Relaxed structures: Ge/Si0.09375Ge0.90625 on Ge(110)

Each layer is strained to the substrate's lattice, and an alloy is one quasirandom cell.

A superlattice of the two layers (Ge122Si6), relaxed in r2SCAN:
128
Lattice="7.9903 0 0 0 11.3 0 0 0 31.8718" pbc="T T T"
Ge 0.006 0.006 0.985
Ge 3.99 0.009 0.998
Ge 1.998 4.214 0.966
Ge 5.992 4.24 1.001
Ge 0.005 5.641 0.999
Ge 3.989 5.645 0.993
Ge 1.999 9.887 1.002
Ge 5.991 9.898 0.993
Ge 0 1.412 2.99
Ge 3.995 1.412 2.998
Ge 1.998 2.825 2.985
Ge 5.992 2.825 2.996
Ge 0.002 7.059 2.992
Ge 3.993 7.06 2.991
Ge 1.997 8.474 2.997
Ge 5.993 8.476 2.987
Ge -0.001 -0.001 4.991
Ge 1.997 4.238 4.985
Ge 5.993 4.237 4.994
Ge 3.996 5.651 4.992
Ge 7.989 5.651 4.992
Ge 1.997 9.886 4.994
Ge 5.993 9.884 4.99
Ge 3.995 11.298 4.993
Ge 0 1.41 6.993
Ge 3.995 1.411 6.99
Ge 1.997 2.825 6.985
Ge 5.993 2.824 6.991
Ge 0 7.062 6.99
Ge 3.995 7.062 6.992
Ge 1.997 8.476 6.992
Ge 5.993 8.475 6.991
Ge 0 0.002 8.999
Ge 3.995 0.001 8.989
Ge 1.997 4.235 8.987
Ge 5.993 4.236 8.99
Ge 0 5.649 8.988
Ge 3.995 5.649 8.99
Ge 1.997 9.887 8.991
Ge 5.993 9.887 8.99
Ge 0 1.414 11.004
Ge 3.995 1.413 10.987
Ge 1.999 2.827 10.991
Ge 5.991 2.827 10.991
Ge 0 7.06 10.986
Ge 3.995 7.058 10.992
Ge 1.998 8.473 10.988
Ge 5.992 8.473 10.988
Ge 3.995 -0.001 12.984
Ge 1.996 4.236 12.994
Ge 5.994 4.236 12.991
Ge 0 5.65 12.985
Ge 3.995 5.655 12.999
Ge 1.998 9.886 12.985
Ge 5.992 9.886 12.985
Ge 0 11.297 13.004
Ge -0.001 1.387 15.026
Ge 3.996 1.411 14.98
Ge 1.992 2.815 14.989
Ge 5.998 2.816 14.984
Ge 0 7.065 14.978
Ge 3.995 7.075 14.998
Ge 1.99 8.486 14.989
Ge 6 8.486 14.991
Si -0.001 0.021 17.011
Ge 1.992 4.231 16.983
Ge 5.998 4.231 16.975
Ge 0 5.649 16.97
Ge 3.996 5.639 16.981
Ge 1.964 9.92 16.976
Ge 6.026 9.916 16.982
Ge 3.996 11.296 16.972
Si 0.001 1.393 18.939
Ge 3.995 1.416 18.957
Ge 1.965 2.794 18.966
Ge 6.026 2.793 18.954
Ge 0.003 7.06 18.965
Ge 3.993 7.067 18.962
Ge 1.993 8.48 18.955
Ge 5.997 8.479 18.966
Ge 0.005 0.03 20.926
Ge 6.001 4.226 20.941
Ge 3.99 5.633 20.949
Ge 1.992 9.898 20.941
Ge 3.99 0.008 20.951
Ge 1.989 4.202 20.978
Ge 0.006 5.639 20.953
Ge 5.998 9.908 20.95
Ge 3.966 1.44 22.934
Si 1.992 2.818 22.942
Ge 5.998 2.816 22.936
Ge 0 7.066 22.933
Ge 3.995 7.073 22.937
Ge 1.989 8.488 22.936
Ge 6.001 8.489 22.938
Ge 0.029 1.416 22.959
Si 0.004 0.026 24.933
Ge 3.991 0.004 24.914
Ge 1.994 4.211 24.897
Ge 5.997 4.234 24.921
Ge 0.005 5.642 24.914
Ge 3.991 5.636 24.917
Ge 1.965 9.92 24.922
Ge 6.025 9.927 24.918
Si 0.001 1.39 26.864
Ge 3.995 1.415 26.903
Ge 1.965 2.792 26.897
Ge 6.027 2.791 26.897
Ge 0.005 7.059 26.906
Ge 3.991 7.068 26.897
Ge 1.993 8.482 26.9
Ge 5.998 8.482 26.9
Ge 0.004 0.03 28.85
Ge 3.99 0.005 28.897
Ge 1.991 4.204 28.907
Ge 6.001 4.227 28.882
Ge 0.006 5.641 28.896
Ge 3.991 5.63 28.879
Ge 1.991 9.897 28.888
Ge 5.999 9.904 28.892
Ge 0.029 1.439 30.863
Ge 3.966 1.438 30.882
Si 1.997 2.826 30.876
Ge 5.993 2.824 30.882
Ge 0 7.062 30.883
Ge 3.996 7.059 30.869
Ge 1.996 8.475 30.877
Ge 5.995 8.477 30.876
